Relaxed structures from a DFT study of one NO molecule in organosilicate glass (SiCOH) with one methyl group to three Si (modelled as Si30C10O55H30)

They can include metastable forms, forms that only their symmetry keeps from distorting, and reference structures, such as a clean host or a free molecule. Many lattices were held, and may come from another functional. Learned potentials proposed many of the starting structures, and made any amorphous part.

A cell of the film with one added NO (10 C, 30 H, 1 N, 56 O and 30 Si atoms, net moment 1 μB), relaxed in r2SCAN+rVV10:
127
Lattice="11.9281 0.253 0.5191 0.2599 12.0237 -0.0703 0.5195 -0.0606 11.5323" pbc="T T T"
O 7.938 9.699 0.282
Si 4.694 11.119 0.402
O 6.212 11.688 0.37
C 0.598 9.747 0.534
O 1.016 1.04 0.642
H 11.846 10.765 0.663
H 12.059 9.021 0.896
O 3.461 0.194 1.111
O 5.111 7.208 1.213
O 8.614 7.37 1.171
O 4.316 3.007 1.337
Si 9.09 5.824 1.256
O 4.623 9.774 1.282
O 12.024 3.736 1.396
H 6.902 4.762 1.516
Si 12.01 5.344 1.629
Si 8.178 8.842 1.634
Si 2.065 0.622 1.796
O 10.517 5.792 2.05
H 8.2 3.715 2.107
C 7.847 4.751 2.068
Si 5.229 8.536 2.124
H 10.049 0.58 2.292
O 1.102 5.495 2.273
Si 0.953 9.999 2.318
O 6.789 8.783 2.474
O 9.313 9.536 2.527
O 1.708 11.432 2.584
O 2.387 1.88 2.759
Si 3.679 2.875 2.824
H 8.402 0.55 2.908
O 1.904 8.812 2.856
H 7.643 5.083 3.091
C 9.442 0.322 3.161
H 6.153 11.459 3.234
O 3.188 4.311 3.348
O 4.411 8.312 3.485
Si 9.938 10.597 3.59
Si 1.896 5.248 3.674
O 11.525 10.261 3.733
H 4.466 11.25 3.742
O 4.804 2.291 3.801
H 9.744 0.969 3.993
Si 2.866 8.215 4.017
C 5.472 11.511 4.091
O 2.469 6.658 4.224
H 0.461 3.486 4.594
H 7.612 1.697 4.697
H 5.787 10.748 4.812
Si 5.242 1.171 4.911
C 0.823 4.46 4.941
O 9.245 10.352 5.031
H 5.424 6.458 5.091
H 4.495 4.971 5.313
H 6.259 4.918 5.356
H 2.786 10.234 5.391
C 6.908 1.659 5.533
H 0.385 0.466 5.622
C 5.384 5.513 5.642
C 2.767 9.155 5.586
H 11.884 5.338 5.696
H 1.382 4.298 5.87
H 6.895 2.652 5.99
H 11.626 8.688 5.983
O 4.114 1.215 6.115
H 10.184 7.683 6.17
H 1.871 8.931 6.173
H 3.637 8.917 6.203
H 7.304 0.956 6.273
C 10.738 8.527 6.601
Si 9.651 10.008 6.561
C 0.452 0.561 6.712
H 0.884 1.537 6.944
H 1.398 11.813 7.006
O 8.24 9.701 7.306
O 10.283 11.32 7.272
Si 5.401 5.787 7.444
H 11.05 8.24 7.607
Si 3.96 1.3 7.706
O 9.781 1.924 7.732
O 6.851 6.406 7.88
O 4.226 6.817 7.923
Si 10.728 0.598 7.982
O 2.833 2.403 8.087
O 5.853 10.434 8.065
O 5.2 4.384 8.272
O 3.73 11.904 8.257
O 5.376 1.751 8.376
O 7.572 3.265 8.362
Si 7.308 9.94 8.572
O 3.526 9.278 8.667
Si 9.108 2.972 8.762
O 9.949 4.354 8.782
Si 6.051 3.139 8.874
Si 4.447 10.591 8.861
O 1.985 4.663 9.067
Si 3.529 7.713 9.075
O 9.041 6.771 9.312
Si 7.447 6.993 9.264
O 1.986 7.261 9.279
Si 2.315 3.127 9.426
O 7.1 8.56 9.386
O 11.619 6.263 9.529
N 12.091 9.854 9.507
O 10.786 0.417 9.623
O 7.94 11.013 9.613
Si 10.131 5.654 9.731
Si 1.167 5.924 9.671
O 11.149 9.316 9.935
O 0.971 2.409 9.979
O 9.104 2.328 10.251
O 4.729 10.756 10.434
O 5.994 3.175 10.498
O 6.702 6.267 10.513
O 4.352 7.546 10.463
O 3.386 2.985 10.635
Si 9.999 1.125 10.856
Si 8.106 11.094 11.224
O 9.916 5.23 11.273
O 1.048 5.782 11.275
Si 5.304 6.544 11.301
Si 4.698 3.554 11.396
Si 0.565 2.081 11.518
O 4.526 5.153 11.494
H 2.032 9.717 11.463
O 9.308 12.107 11.563
O 11.009 1.709 11.97

A cell of the film with one added NO (10 C, 30 H, 1 N, 56 O and 30 Si atoms, net moment 1 μB), relaxed in r2SCAN+rVV10:
127
Lattice="11.9281 0.253 0.5191 0.2599 12.0237 -0.0703 0.5195 -0.0606 11.5323" pbc="T T T"
Si 4.699 11.124 0.396
O 6.217 11.691 0.362
Si 11.97 2.389 0.513
C 0.62 9.751 0.51
H 11.879 10.778 0.638
O 1.012 1.037 0.655
H 12.07 9.031 0.865
O 3.469 0.21 1.088
O 5.129 7.224 1.214
O 8.61 7.375 1.193
Si 9.082 5.829 1.269
O 4.619 9.788 1.289
O 4.318 3.022 1.351
O 12.008 3.729 1.406
H 6.896 4.763 1.52
Si 12.002 5.336 1.643
Si 8.174 8.855 1.632
Si 2.077 0.619 1.794
H 8.192 3.72 2.12
C 7.837 4.755 2.078
O 10.51 5.791 2.06
Si 5.232 8.551 2.129
H 10.075 0.607 2.285
O 1.092 5.479 2.292
Si 0.966 9.993 2.298
O 6.79 8.808 2.483
O 9.312 9.572 2.501
O 1.739 11.415 2.575
O 2.397 1.87 2.765
Si 3.682 2.874 2.837
O 1.901 8.796 2.841
H 8.428 0.585 2.896
H 7.627 5.09 3.099
C 9.466 0.349 3.151
H 6.139 11.455 3.242
O 3.18 4.303 3.369
O 4.409 8.316 3.485
Si 9.948 10.621 3.569
Si 1.891 5.245 3.692
O 11.533 10.268 3.704
H 4.449 11.259 3.748
O 4.811 2.292 3.812
H 9.769 0.991 3.987
Si 2.863 8.214 4.011
C 5.456 11.51 4.098
O 2.47 6.658 4.226
H 0.457 3.495 4.636
H 7.622 1.655 4.717
H 5.765 10.743 4.817
Si 5.242 1.168 4.922
C 0.824 4.471 4.971
O 9.257 10.377 5.011
H 5.411 6.437 5.095
H 4.473 4.958 5.33
H 6.236 4.892 5.363
H 2.764 10.24 5.375
C 6.911 1.634 5.548
H 0.384 0.485 5.617
C 2.757 9.162 5.575
H 11.887 5.352 5.726
C 5.368 5.495 5.651
H 1.388 4.315 5.899
H 6.915 2.628 6.004
H 10.2 7.722 6.034
H 11.659 8.717 6.029
O 4.116 1.22 6.127
H 1.868 8.93 6.168
H 3.634 8.937 6.189
H 7.29 0.926 6.292
Si 9.653 10.02 6.541
C 10.724 8.526 6.565
C 0.453 0.577 6.707
H 0.881 1.554 6.942
H 1.405 11.832 6.996
O 8.235 9.724 7.277
O 10.299 11.317 7.263
Si 5.397 5.776 7.452
H 10.954 8.168 7.569
Si 3.963 1.299 7.718
O 9.776 1.922 7.734
O 6.854 6.387 7.877
O 4.231 6.813 7.934
Si 10.73 0.6 7.98
O 2.839 2.403 8.102
O 5.847 10.432 8.052
O 5.195 4.376 8.286
O 3.728 11.902 8.264
O 5.379 1.744 8.392
O 7.573 3.267 8.374
Si 7.308 9.944 8.551
O 3.52 9.275 8.667
Si 9.108 2.968 8.771
O 9.958 4.346 8.799
Si 6.052 3.135 8.888
Si 4.447 10.586 8.858
O 1.974 4.658 9.072
Si 3.533 7.711 9.085
O 9.045 6.765 9.303
Si 7.452 6.99 9.252
O 1.997 7.25 9.3
Si 2.317 3.127 9.438
O 7.107 8.557 9.353
O 11.617 6.273 9.548
O 12.077 9.724 9.46
O 10.792 0.416 9.618
O 7.935 11.013 9.598
Si 10.131 5.652 9.742
Si 1.168 5.921 9.687
N 11.075 9.322 9.896
O 0.976 2.402 9.99
O 9.1 2.316 10.257
O 4.74 10.744 10.429
O 5.996 3.176 10.512
O 6.711 6.278 10.512
O 4.364 7.559 10.469
O 3.386 2.999 10.65
Si 10.002 1.114 10.852
Si 8.104 11.085 11.21
O 9.904 5.238 11.284
O 1.049 5.772 11.29
Si 5.317 6.556 11.305
Si 4.702 3.565 11.408
H 2.059 9.711 11.445
O 4.539 5.165 11.503
O 9.317 12.084 11.552
O 8.437 9.624 11.797
O 11.01 1.698 11.968

A cell of the film with one added NO (10 C, 30 H, 1 N, 56 O and 30 Si atoms, net moment 1 μB), relaxed in r2SCAN+rVV10:
127
Lattice="11.9281 0.253 0.5191 0.2599 12.0237 -0.0703 0.5195 -0.0606 11.5323" pbc="T T T"
H 0.239 8.662 0.149
O 6.2 11.713 0.222
C 0.673 9.649 0.34
Si 4.707 11.097 0.351
H 11.896 10.659 0.496
O 1.049 1.004 0.576
O 3.483 0.17 1.074
O 5.095 7.206 1.194
O 8.922 7.561 1.173
Si 9.155 5.966 1.337
O 4.724 9.785 1.278
N 7.319 2.469 1.38
O 4.188 3.025 1.369
O 12.01 3.677 1.374
Si 12.059 5.282 1.612
Si 8.225 8.949 1.567
Si 2.063 0.548 1.745
H 6.908 5.05 1.791
O 6.895 1.623 2.06
O 10.593 5.769 2.075
Si 5.295 8.522 2.104
Si 1.018 9.851 2.134
O 1.189 5.409 2.229
C 7.824 5.227 2.361
O 6.87 8.705 2.43
O 9.226 9.9 2.374
O 1.696 11.312 2.456
H 10.547 0.675 2.569
O 2.034 8.702 2.643
O 2.343 1.764 2.774
H 8.152 4.281 2.803
Si 3.606 2.794 2.868
H 8.897 0.808 3.149
H 7.579 5.914 3.179
H 6.195 11.381 3.287
C 9.883 0.406 3.393
O 3.107 4.181 3.501
O 4.492 8.306 3.479
O 11.592 9.992 3.545
Si 10.084 10.611 3.553
Si 1.882 5.231 3.691
H 4.483 11.185 3.706
O 4.761 2.203 3.805
Si 2.916 8.188 3.909
C 5.47 11.436 4.107
O 2.536 6.634 4.162
H 10.244 0.896 4.304
H 7.618 1.557 4.738
H 5.741 10.67 4.843
Si 5.221 1.097 4.922
C 0.692 4.625 4.952
O 9.395 10.214 4.959
H 5.359 6.361 5.084
H 12.214 3.9 5.189
H 2.72 10.265 5.189
H 4.463 4.86 5.344
H 6.229 4.843 5.356
C 2.687 9.195 5.424
H 0.355 0.526 5.561
C 6.887 1.58 5.552
C 5.347 5.423 5.649
H 11.782 5.571 5.598
H 1.187 4.515 5.925
H 1.747 8.988 5.942
H 6.898 2.589 5.975
O 4.098 1.143 6.129
H 3.501 8.986 6.123
H 11.61 8.598 6.21
H 7.238 0.893 6.33
Si 9.651 10.022 6.543
C 0.434 0.582 6.652
H 10.195 7.65 6.68
H 0.884 1.542 6.911
C 10.74 8.58 6.874
H 1.376 11.814 6.909
O 8.165 9.776 7.161
O 10.228 11.393 7.18
Si 5.385 5.724 7.447
Si 3.926 1.262 7.716
O 9.791 1.971 7.736
Si 10.715 0.623 7.94
O 6.852 6.33 7.855
O 4.227 6.775 7.925
H 11.091 8.546 7.911
O 5.793 10.465 8.014
O 2.815 2.387 8.068
O 5.173 4.339 8.301
O 3.66 11.886 8.288
O 5.339 1.703 8.4
O 7.536 3.209 8.414
Si 7.261 9.955 8.459
O 3.495 9.239 8.605
Si 9.08 2.956 8.804
Si 4.397 10.561 8.838
Si 6.01 3.089 8.912
O 9.878 4.358 8.88
O 1.915 4.64 8.994
Si 3.499 7.682 9.049
Si 7.412 6.989 9.221
O 1.956 7.229 9.241
O 7.055 8.557 9.239
O 9.004 6.79 9.342
Si 2.271 3.119 9.391
O 7.942 10.999 9.499
O 10.797 0.377 9.569
O 11.556 6.259 9.604
Si 1.137 5.9 9.654
Si 10.066 5.664 9.815
O 0.933 2.386 9.941
O 9.103 2.255 10.263
O 4.683 10.665 10.416
O 5.925 3.125 10.535
O 6.656 6.302 10.482
O 4.296 7.548 10.456
O 3.319 3.015 10.623
Si 10.021 1.049 10.828
Si 8.087 11.066 11.11
O 1.093 5.719 11.258
Si 5.265 6.551 11.284
H 2.108 9.669 11.275
Si 4.629 3.552 11.414
O 9.817 5.271 11.366
Si 0.563 2.03 11.483
O 4.504 5.155 11.488
O 9.328 12.007 11.502
O 8.347 9.589 11.695
O 11.029 1.609 11.953

A cell of the film with one added NO (10 C, 30 H, 1 N, 56 O and 30 Si atoms, net moment 1 μB), relaxed in r2SCAN+rVV10:
127
Lattice="11.9281 0.253 0.5191 0.2599 12.0237 -0.0703 0.5195 -0.0606 11.5323" pbc="T T T"
H 1.858 9.454 0.073
Si 4.683 11.098 0.446
O 1.037 1.063 0.501
H 0.547 8.361 0.524
O 6.202 11.665 0.453
C 0.896 9.396 0.596
H 12.111 10.286 0.579
O 5.44 7.316 0.968
O 3.435 0.183 1.108
O 8.61 7.39 1.15
Si 9.054 5.837 1.186
O 4.59 9.766 1.349
O 4.22 3.04 1.369
O 12.013 3.73 1.377
H 6.855 4.792 1.432
Si 11.978 5.341 1.566
Si 8.217 8.877 1.593
Si 2.006 0.624 1.715
H 8.148 3.715 1.978
C 7.804 4.755 1.975
O 10.479 5.769 1.979
Si 5.337 8.508 2.042
O 1.075 5.549 2.19
H 10.316 0.532 2.31
O 9.38 9.579 2.433
Si 1.074 9.907 2.355
O 6.851 8.882 2.472
O 1.575 11.455 2.453
O 2.285 1.86 2.718
Si 3.563 2.861 2.842
H 8.671 0.591 2.927
H 7.614 5.057 3.01
O 2.144 8.993 3.126
C 9.695 0.294 3.175
H 6.08 11.506 3.173
O 4.529 7.965 3.307
O 3.037 4.272 3.39
Si 10.062 10.541 3.547
Si 1.776 5.267 3.637
O 11.604 10.057 3.688
H 4.426 11.223 3.748
O 4.68 2.277 3.828
H 10.035 0.902 4.021
Si 3.09 8.093 4.062
C 5.437 11.512 4.059
O 2.395 6.641 4.218
H 7.555 1.724 4.616
H 5.82 10.75 4.748
C 0.58 4.554 4.835
Si 5.194 1.159 4.907
H 12.108 3.856 4.986
H 5.232 6.2 4.992
O 9.341 10.286 4.971
O 1.487 11.001 5.288
H 5.936 4.633 5.392
H 4.187 4.844 5.443
C 6.881 1.644 5.475
H 11.668 5.488 5.525
H 3.697 9.879 5.621
C 5.138 5.336 5.656
C 3.475 8.812 5.695
H 0.357 1.289 5.802
H 1.064 4.366 5.8
H 6.897 2.606 5.994
H 4.368 8.326 6.09
H 11.513 8.504 6.149
H 7.303 0.899 6.159
O 4.121 1.164 6.16
N 1.107 10.388 6.204
H 2.669 8.676 6.417
Si 9.706 10.103 6.537
H 10.013 7.693 6.637
C 10.656 8.56 6.828
O 10.502 11.422 7.076
H 1.159 0.737 7.282
O 8.253 10.045 7.257
C 12.209 1.502 7.412
Si 5.295 5.774 7.417
Si 3.984 1.322 7.746
O 9.474 1.87 7.73
O 6.777 6.436 7.66
H 12.217 2.53 7.785
O 4.174 6.836 7.94
H 11.028 8.484 7.854
Si 10.643 0.735 7.961
O 2.884 2.454 8.102
O 5.815 10.463 8.057
O 5.408 1.795 8.384
O 7.506 3.449 8.435
O 5.118 4.437 8.353
O 3.729 11.959 8.353
Si 7.302 10.034 8.528
O 3.488 9.32 8.69
Si 9.007 2.994 8.786
O 9.998 4.277 8.756
Si 5.997 3.205 8.931
Si 4.435 10.612 8.896
O 1.964 4.727 8.961
Si 7.434 6.981 9.036
O 9.013 6.687 9.093
Si 3.485 7.75 9.079
O 7.196 8.565 9.191
O 1.939 7.315 9.274
Si 2.304 3.211 9.392
O 11.584 6.287 9.449
O 10.661 0.425 9.581
Si 10.114 5.638 9.633
Si 1.127 5.959 9.6
O 7.857 11.068 9.645
O 0.944 2.499 9.918
O 6.654 6.234 10.247
O 9.02 2.355 10.278
O 4.327 7.57 10.454
O 4.771 10.711 10.465
O 5.93 3.182 10.552
O 3.319 3.141 10.654
Si 9.938 1.147 10.845
O 9.856 5.287 11.185
O 1.001 5.754 11.196
Si 5.375 6.577 11.183
Si 8.079 11.114 11.246
Si 4.651 3.623 11.442
O 4.598 5.227 11.573
O 9.269 12.139 11.593
O 8.474 9.639 11.755
O 10.998 1.735 11.908
Si 12.48 2.363 11.965

A cell of the film with one added NO (10 C, 30 H, 1 N, 56 O and 30 Si atoms, net moment 1 μB), relaxed in r2SCAN+rVV10:
127
Lattice="11.9281 0.253 0.5191 0.2599 12.0237 -0.0703 0.5195 -0.0606 11.5323" pbc="T T T"
O 1.073 1.038 0.406
C 0.628 9.294 0.406
Si 4.744 11.091 0.401
O 6.271 11.628 0.429
H 11.889 10.278 0.452
H 12.074 8.566 0.879
O 3.512 0.243 0.956
O 5.252 7.303 1.106
Si 9.134 5.801 1.276
O 8.594 7.322 1.253
O 4.076 3.109 1.442
O 11.989 3.687 1.362
O 4.589 9.821 1.382
Si 12.053 5.297 1.548
Si 2.053 0.536 1.581
H 6.997 4.654 1.587
Si 8.186 8.826 1.623
O 10.594 5.816 2.011
H 8.355 3.636 2.089
C 7.963 4.66 2.103
O 1.214 5.419 2.14
Si 5.272 8.552 2.121
Si 1.003 9.773 2.138
O 1.694 11.247 2.172
H 10.143 0.607 2.387
O 9.332 9.58 2.439
O 6.816 8.852 2.49
O 2.25 1.688 2.697
O 2.006 8.73 2.845
Si 3.478 2.741 2.903
H 8.522 0.549 3.073
H 7.792 4.95 3.144
C 9.57 0.295 3.263
H 6.35 11.433 3.345
O 4.479 8.159 3.454
Si 10.037 10.53 3.547
O 2.889 4.04 3.637
O 11.6 10.106 3.575
Si 1.746 5.193 3.666
O 4.66 2.126 3.785
H 4.697 11.101 3.881
Si 2.937 8.081 3.995
H 9.908 0.878 4.128
O 2.481 6.538 4.168
C 5.677 11.463 4.21
H 7.536 2.094 4.571
C 0.371 4.728 4.792
Si 5.295 1.156 4.938
N 1.421 11.201 4.933
O 2.319 11.938 4.857
H 11.836 4.04 4.995
O 9.411 10.181 4.996
H 6.07 10.765 4.958
H 5.246 6.265 5.075
H 11.522 5.753 5.317
C 6.931 1.844 5.449
H 6.073 4.736 5.38
H 4.307 4.807 5.426
H 3.469 9.822 5.649
C 5.219 5.352 5.678
C 2.971 8.85 5.651
H 0.731 4.598 5.819
H 7.498 1.124 6.05
H 6.831 2.752 6.05
H 2.001 8.942 6.144
O 4.252 1.175 6.21
H 11.739 8.644 6.199
H 12.175 1.722 6.339
H 3.587 8.181 6.257
Si 9.795 10.066 6.561
H 10.34 7.69 6.716
C 10.885 8.624 6.885
O 10.494 11.444 7.065
H 1.143 0.744 7.171
O 8.352 9.897 7.287
C 12.173 1.549 7.417
Si 5.33 5.734 7.457
Si 4.043 1.3 7.787
O 9.443 1.867 7.779
O 6.81 6.357 7.776
H 12.213 2.526 7.907
O 4.21 6.82 7.932
H 11.265 8.607 7.911
Si 10.631 0.742 7.963
O 5.889 10.427 8.016
O 2.903 2.399 8.118
O 5.106 4.404 8.396
O 3.791 11.916 8.351
O 5.432 1.772 8.495
Si 7.359 9.968 8.524
O 7.5 3.455 8.562
O 3.532 9.296 8.64
Si 8.997 2.966 8.871
O 9.999 4.24 8.851
O 1.971 4.701 8.899
Si 4.508 10.565 8.863
Si 5.986 3.198 9.031
Si 7.433 6.945 9.147
Si 3.505 7.735 9.06
O 9.014 6.659 9.216
O 1.958 7.289 9.237
O 7.181 8.53 9.232
Si 2.293 3.191 9.371
O 11.591 6.265 9.481
O 10.689 0.397 9.574
Si 1.157 5.929 9.577
O 7.93 11.007 9.63
Si 10.131 5.607 9.715
O 0.91 2.508 9.885
O 9.013 2.274 10.34
O 6.646 6.26 10.393
O 4.869 10.623 10.429
O 4.318 7.585 10.455
O 3.27 3.137 10.663
O 5.879 3.199 10.651
Si 9.965 1.07 10.862
O 1.079 5.695 11.173
Si 8.134 11.027 11.235
O 9.916 5.252 11.272
Si 5.31 6.593 11.257
H 2.066 9.183 11.344
Si 4.566 3.641 11.494
O 4.502 5.245 11.576
O 9.354 12.008 11.602
O 8.459 9.534 11.747
O 11.02 1.668 11.921
Si 12.483 2.335 11.931
